Relaxed structures: Pm-3m MgAu(100) on Fm-3m TiC(100)

8 cells of MgAu(100) on 9 of TiC(100), with [01-1] along [011]; the film is strained by −0.3% and −0.3% in the plane and +0.6% along its normal. The learned potential PET-MAD placed the film on the substrate, for up to three pairs of terminations. DFT then relaxed up to 6 Å on each side of the interface, with the rest of the substrate held and the rest of the film rigid, and the same atoms of each slab alone.

The interface (32 Au, 54 C, 32 Mg and 54 Ti atoms), relaxed in r2SCAN+rVV10:
172
Lattice="9.1767 0 0 0 9.1767 0 0 0 38.4" pbc="T T F"
C -0.001 0 7.003
C 3.058 0 7.003
C 6.117 0 7.003
C -0.001 3.059 7.003
C 3.058 3.059 7.003
C 6.117 3.059 7.003
C -0.001 6.118 7.003
C 3.058 6.118 7.003
C 6.117 6.118 7.003
Ti 1.528 1.53 7.104
Ti 4.587 1.53 7.104
Ti 7.646 1.53 7.104
Ti 1.528 4.589 7.104
Ti 4.587 4.589 7.104
Ti 7.646 4.589 7.104
Ti 1.528 7.648 7.104
Ti 4.587 7.648 7.104
Ti 7.646 7.648 7.104
Ti 3.058 0.002 9.193
Ti 6.117 0.002 9.193
Ti 9.176 0.002 9.193
C 1.528 1.529 9.176
C 4.587 1.529 9.176
C 7.645 1.529 9.176
Ti 3.058 3.061 9.193
Ti 6.117 3.061 9.193
Ti 9.176 3.061 9.193
C 1.528 4.588 9.176
C 4.587 4.588 9.176
C 7.645 4.588 9.176
Ti 3.058 6.12 9.193
Ti 6.117 6.12 9.193
Ti 9.176 6.12 9.193
C 1.528 7.647 9.176
C 4.587 7.647 9.176
C 7.645 7.647 9.176
C 0 -0.001 11.329
C 3.058 -0.001 11.329
C 6.117 -0.001 11.329
Ti 1.528 1.532 11.337
Ti 4.587 1.532 11.337
Ti 7.646 1.532 11.337
C 0 3.058 11.329
C 3.058 3.058 11.329
C 6.117 3.058 11.329
Ti 1.528 4.591 11.337
Ti 4.587 4.591 11.337
Ti 7.646 4.591 11.337
C 0 6.117 11.329
C 3.058 6.117 11.329
C 6.117 6.117 11.329
Ti 1.528 7.65 11.337
Ti 4.587 7.65 11.337
Ti 7.646 7.65 11.337
Ti -0.001 0 13.477
Ti 3.055 0 13.482
Ti 6.12 0 13.482
C 1.527 1.528 13.51
C 4.588 1.53 13.511
C 7.648 1.528 13.51
Ti -0.001 3.056 13.481
Ti 3.058 3.059 13.479
Ti 6.118 3.059 13.479
C 1.529 4.589 13.512
C 4.588 4.589 13.502
C 7.646 4.589 13.512
Ti -0.001 6.121 13.483
Ti 3.058 6.119 13.479
Ti 6.118 6.119 13.479
C 1.527 7.649 13.511
C 4.588 7.647 13.512
C 7.648 7.649 13.511
Ti 1.532 1.531 15.622
Ti 4.588 1.52 15.614
Ti 7.643 1.531 15.623
Ti 1.519 4.589 15.615
Ti 4.588 4.587 15.609
Ti 7.657 4.589 15.615
Ti 1.53 7.643 15.624
Ti 7.645 7.644 15.625
Ti 4.588 7.657 15.616
C -0.001 3.059 15.681
C 3.057 3.058 15.669
C 6.119 3.058 15.67
C -0.001 6.116 15.684
C 3.058 6.119 15.671
C 6.118 6.118 15.672
C 3.059 9.176 15.681
C 6.116 9.176 15.683
C 9.176 9.175 15.69
Ti 0 0 17.709
Ti 3.044 0.001 17.733
Ti 6.13 0 17.737
Ti 0.001 3.042 17.728
Ti 3.067 3.067 17.694
Ti 6.108 3.068 17.695
Ti 0 6.13 17.742
Ti 3.07 6.107 17.694
Ti 6.105 6.106 17.694
C 1.538 1.537 17.91
C 4.588 1.522 17.932
C 7.636 1.536 17.914
C 1.52 4.587 17.939
C 4.588 4.587 17.859
C 7.659 4.586 17.949
C 1.537 7.635 17.926
C 7.637 7.635 17.929
C 4.587 7.66 17.949
Mg 2.043 1.987 20.105
Mg 7.079 1.976 20.109
Mg 4.566 4.528 20.059
Mg 9.104 4.534 20.144
Mg 2.025 7.017 20.123
Mg 7.097 7.03 20.128
Mg 4.572 8.991 20.141
Mg 9.148 9.078 20.548
Au 4.557 2.227 21.635
Au 2.298 4.485 21.656
Au 6.794 4.484 21.683
Au 4.555 6.724 21.702
Au 9.15 2.31 21.824
Au 2.37 9.094 21.828
Au 6.757 9.095 21.84
Au 9.15 6.7 21.853
Mg 2.292 2.226 23.328
Mg 6.825 2.225 23.332
Mg 4.545 4.47 23.323
Mg 2.287 6.763 23.333
Mg 6.828 6.764 23.334
Mg 9.144 4.495 23.386
Mg 4.559 9.082 23.385
Mg 9.149 9.089 23.421
Au 9.148 2.224 24.932
Au 4.556 6.755 24.946
Au 9.147 6.767 24.933
Au 2.287 9.086 24.932
Au 6.83 9.085 24.933
Au 4.556 2.219 24.962
Au 2.286 4.489 24.957
Au 6.822 4.49 24.951
Mg 2.263 2.198 26.558
Mg 6.851 2.198 26.558
Mg 4.557 4.492 26.558
Mg 9.145 4.492 26.558
Mg 2.263 6.787 26.558
Mg 6.851 6.787 26.558
Mg 4.557 9.081 26.558
Mg 9.145 9.081 26.558
Au 4.557 2.198 28.172
Au 9.145 2.198 28.172
Au 2.262 4.492 28.172
Au 6.851 4.492 28.172
Au 4.557 6.787 28.172
Au 9.145 6.787 28.172
Au 2.262 9.081 28.172
Au 6.851 9.081 28.172
Mg 2.259 2.195 29.884
Mg 6.847 2.195 29.884
Mg 4.553 4.489 29.884
Mg 9.141 4.489 29.884
Mg 2.259 6.783 29.884
Mg 6.847 6.783 29.884
Mg 4.553 9.077 29.884
Mg 9.141 9.077 29.884
Au 4.552 2.193 31.356
Au 9.14 2.193 31.356
Au 2.258 4.487 31.356
Au 6.846 4.487 31.356
Au 4.552 6.781 31.356
Au 9.14 6.781 31.356
Au 2.258 9.075 31.356
Au 6.846 9.075 31.356

The strained slab of Pm-3m MgAu(100) alone (32 Au and 32 Mg atoms), relaxed in r2SCAN+rVV10:
64
Lattice="9.1767 0 0 0 9.1767 0 0 0 25.6" pbc="T T F"
Mg 2.264 2.196 7.254
Mg 6.852 2.196 7.254
Mg 4.558 4.491 7.254
Mg 9.147 4.491 7.254
Mg 2.264 6.785 7.254
Mg 6.852 6.785 7.254
Mg 4.558 9.079 7.254
Mg 9.147 9.079 7.254
Au 4.558 2.196 8.739
Au 9.147 2.196 8.739
Au 2.264 4.491 8.739
Au 6.853 4.491 8.739
Au 4.558 6.785 8.739
Au 9.147 6.785 8.739
Au 2.264 9.079 8.739
Au 6.853 9.079 8.739
Mg 2.264 2.196 10.39
Mg 6.853 2.196 10.39
Mg 4.559 4.491 10.39
Mg 9.147 4.491 10.39
Mg 2.264 6.785 10.39
Mg 6.853 6.785 10.39
Mg 4.559 9.079 10.39
Mg 9.147 9.079 10.39
Au 4.559 2.196 12.01
Au 9.147 2.196 12.01
Au 2.265 4.49 12.01
Au 6.853 4.49 12.01
Au 4.559 6.785 12.01
Au 9.147 6.785 12.01
Au 2.265 9.079 12.01
Au 6.853 9.079 12.01
Mg 2.265 2.196 13.618
Mg 6.854 2.196 13.618
Mg 4.559 4.491 13.618
Mg 9.148 4.491 13.618
Mg 2.265 6.785 13.618
Mg 6.854 6.785 13.618
Mg 4.559 9.079 13.618
Mg 9.148 9.079 13.618
Au 4.559 2.197 15.233
Au 9.147 2.197 15.233
Au 2.265 4.491 15.233
Au 6.853 4.491 15.233
Au 4.559 6.785 15.233
Au 9.147 6.785 15.233
Au 2.265 9.079 15.233
Au 6.853 9.079 15.233
Mg 2.261 2.193 16.945
Mg 6.849 2.193 16.945
Mg 4.555 4.487 16.945
Mg 9.144 4.487 16.945
Mg 2.261 6.781 16.945
Mg 6.849 6.781 16.945
Mg 4.555 9.075 16.945
Mg 9.144 9.075 16.945
Au 4.554 2.191 18.416
Au 9.143 2.191 18.416
Au 2.26 4.486 18.416
Au 6.849 4.486 18.416
Au 4.554 6.78 18.416
Au 9.143 6.78 18.416
Au 2.26 9.074 18.416
Au 6.849 9.074 18.416

The interface (32 Au, 54 C, 32 Mg and 54 Ti atoms), relaxed in r2SCAN+rVV10:
172
Lattice="9.1767 0 0 0 9.1767 0 0 0 38.4" pbc="T T F"
C -0.001 0 6.987
C 3.058 0 6.987
C 6.117 0 6.987
C -0.001 3.059 6.987
C 3.058 3.059 6.987
C 6.117 3.059 6.987
C -0.001 6.118 6.987
C 3.058 6.118 6.987
C 6.117 6.118 6.987
Ti 1.528 1.53 7.088
Ti 4.587 1.53 7.088
Ti 7.646 1.53 7.088
Ti 1.528 4.589 7.088
Ti 4.587 4.589 7.088
Ti 7.646 4.589 7.088
Ti 1.528 7.648 7.088
Ti 4.587 7.648 7.088
Ti 7.646 7.648 7.088
Ti 3.058 0.002 9.177
Ti 6.117 0.002 9.177
Ti 9.176 0.002 9.177
C 1.528 1.529 9.161
C 4.587 1.529 9.161
C 7.645 1.529 9.161
Ti 3.058 3.061 9.177
Ti 6.117 3.061 9.177
Ti 9.176 3.061 9.177
C 1.528 4.588 9.161
C 4.587 4.588 9.161
C 7.645 4.588 9.161
Ti 3.058 6.12 9.177
Ti 6.117 6.12 9.177
Ti 9.176 6.12 9.177
C 1.528 7.647 9.161
C 4.587 7.647 9.161
C 7.645 7.647 9.161
C 0 -0.001 11.314
C 3.058 -0.001 11.314
C 6.117 -0.001 11.314
Ti 1.528 1.532 11.322
Ti 4.587 1.532 11.322
Ti 7.646 1.532 11.322
C 0 3.058 11.314
C 3.058 3.058 11.314
C 6.117 3.058 11.314
Ti 1.528 4.591 11.322
Ti 4.587 4.591 11.322
Ti 7.646 4.591 11.322
C 0 6.117 11.314
C 3.058 6.117 11.314
C 6.117 6.117 11.314
Ti 1.528 7.65 11.322
Ti 4.587 7.65 11.322
Ti 7.646 7.65 11.322
Ti -0.001 0.001 13.473
Ti 3.06 0.001 13.469
Ti 6.116 0.001 13.469
C 1.528 1.53 13.493
C 4.588 1.529 13.489
C 7.647 1.53 13.493
Ti -0.001 3.061 13.469
Ti 3.06 3.061 13.475
Ti 6.116 3.061 13.475
C 1.528 4.589 13.489
C 4.588 4.589 13.489
C 7.647 4.589 13.489
Ti -0.001 6.117 13.469
Ti 3.06 6.117 13.475
Ti 6.116 6.117 13.475
C 1.528 7.649 13.493
C 4.588 7.649 13.489
C 7.647 7.649 13.493
Ti 1.523 1.525 15.609
Ti 4.588 1.535 15.616
Ti 7.652 1.525 15.609
Ti 1.534 4.589 15.616
Ti 4.588 4.589 15.628
Ti 7.641 4.589 15.616
Ti 4.588 7.643 15.616
Ti 1.523 7.653 15.609
Ti 7.652 7.653 15.61
C -0.001 0 15.673
C 3.053 0 15.654
C 6.122 0 15.654
C -0.001 3.055 15.654
C 3.056 3.057 15.657
C 6.12 3.057 15.657
C -0.001 6.124 15.654
C 3.056 6.121 15.658
C 6.12 6.121 15.658
Ti 3.053 0 17.712
Ti 6.123 0.001 17.712
Ti -0.001 3.054 17.711
Ti 3.057 3.058 17.732
Ti 6.118 3.058 17.732
Ti -0.001 6.124 17.712
Ti 3.057 6.119 17.733
Ti 6.118 6.119 17.733
Ti -0.001 0 17.792
C 4.588 1.532 17.805
C 1.531 4.589 17.804
C 4.587 4.588 17.826
C 7.645 4.589 17.803
C 4.588 7.646 17.803
C 1.527 1.528 17.859
C 7.649 1.528 17.86
C 1.527 7.65 17.861
C 7.648 7.65 17.861
Au 4.586 1.791 19.962
Au 1.796 4.58 19.961
Au 7.377 4.58 19.96
Au 4.585 7.371 19.959
Mg 4.586 4.581 20.125
Au 9.171 2.146 20.277
Au 9.171 6.997 20.293
Au 2.158 9.158 20.283
Au 7.008 9.157 20.288
Mg 2.392 2.385 21.57
Mg 6.775 2.389 21.572
Mg 2.402 6.762 21.577
Mg 6.765 6.757 21.579
Mg 9.174 4.571 21.891
Mg 4.583 9.167 21.891
Mg 9.173 9.166 21.887
Au 4.584 2.395 23.238
Au 2.4 4.574 23.244
Au 6.777 4.574 23.255
Au 4.584 6.77 23.259
Au 9.171 2.265 23.369
Au 9.172 6.882 23.365
Au 2.275 9.159 23.368
Au 6.892 9.159 23.366
Mg 2.309 2.298 24.909
Mg 6.858 2.295 24.911
Mg 4.584 4.574 24.945
Mg 9.175 4.574 24.931
Mg 2.305 6.849 24.913
Mg 6.863 6.851 24.915
Mg 4.584 9.166 24.931
Mg 9.172 9.162 24.999
Au 4.585 2.28 26.559
Au 9.173 2.28 26.559
Au 2.29 4.574 26.559
Au 6.879 4.574 26.559
Au 4.585 6.868 26.559
Au 9.173 6.868 26.559
Au 2.29 9.162 26.559
Au 6.879 9.162 26.559
Mg 2.289 2.28 28.169
Mg 6.877 2.28 28.169
Mg 4.583 4.574 28.169
Mg 9.171 4.574 28.169
Mg 2.289 6.869 28.169
Mg 6.877 6.869 28.169
Mg 4.583 9.163 28.169
Mg 9.171 9.163 28.169
Au 4.581 2.279 29.868
Au 9.169 2.279 29.868
Au 2.287 4.573 29.868
Au 6.875 4.573 29.868
Au 4.581 6.867 29.868
Au 9.169 6.867 29.868
Au 2.287 9.161 29.868
Au 6.875 9.161 29.868
Mg 2.285 2.28 31.352
Mg 6.873 2.28 31.352
Mg 4.579 4.574 31.352
Mg 9.168 4.574 31.352
Mg 2.285 6.868 31.352
Mg 6.873 6.868 31.352
Mg 4.579 9.162 31.352
Mg 9.168 9.162 31.352

The strained slab of Pm-3m MgAu(100) alone (32 Au and 32 Mg atoms), relaxed in r2SCAN+rVV10:
64
Lattice="9.1767 0 0 0 9.1767 0 0 0 25.6" pbc="T T F"
Au 4.583 2.118 7.224
Au 9.174 2.414 7.228
Au 2.137 4.564 7.225
Au 7.032 4.57 7.224
Au 9.174 6.718 7.227
Au 4.589 7.014 7.225
Au 2.433 9.155 7.227
Au 6.738 9.156 7.227
Mg 4.585 4.566 8.484
Mg 9.174 9.154 8.503
Mg 2.292 2.272 8.69
Mg 6.878 2.275 8.686
Mg 2.293 6.86 8.685
Mg 6.88 6.861 8.69
Mg 9.173 4.567 8.865
Mg 4.586 9.155 8.865
Au 9.174 2.206 10.419
Au 4.587 2.345 10.416
Au 2.364 4.568 10.416
Au 6.808 4.567 10.416
Au 4.586 6.79 10.415
Au 9.176 6.928 10.419
Au 2.226 9.155 10.42
Au 6.947 9.157 10.419
Mg 2.293 2.273 11.999
Mg 6.881 2.274 12
Mg 4.587 4.567 12.049
Mg 9.175 4.567 11.977
Mg 2.294 6.861 12
Mg 6.881 6.861 11.999
Mg 4.587 9.156 11.977
Mg 9.176 9.156 12.046
Au 0 2.273 13.629
Au 4.588 2.273 13.629
Au 2.294 4.568 13.629
Au 6.882 4.568 13.629
Au 0 6.862 13.629
Au 4.588 6.862 13.629
Au 2.294 9.156 13.629
Au 6.882 9.156 13.629
Mg 2.292 2.274 15.239
Mg 6.881 2.274 15.239
Mg 4.587 4.568 15.239
Mg 9.175 4.568 15.239
Mg 2.292 6.862 15.239
Mg 6.881 6.862 15.239
Mg 4.587 9.156 15.239
Mg 9.175 9.156 15.239
Au 4.585 2.273 16.938
Au 9.173 2.273 16.938
Au 2.291 4.567 16.938
Au 6.879 4.567 16.938
Au 4.585 6.861 16.938
Au 9.173 6.861 16.938
Au 2.291 9.155 16.938
Au 6.879 9.155 16.938
Mg 2.289 2.273 18.422
Mg 6.877 2.273 18.422
Mg 4.583 4.567 18.422
Mg 9.171 4.567 18.422
Mg 2.289 6.862 18.422
Mg 6.877 6.862 18.422
Mg 4.583 9.156 18.422
Mg 9.171 9.156 18.422
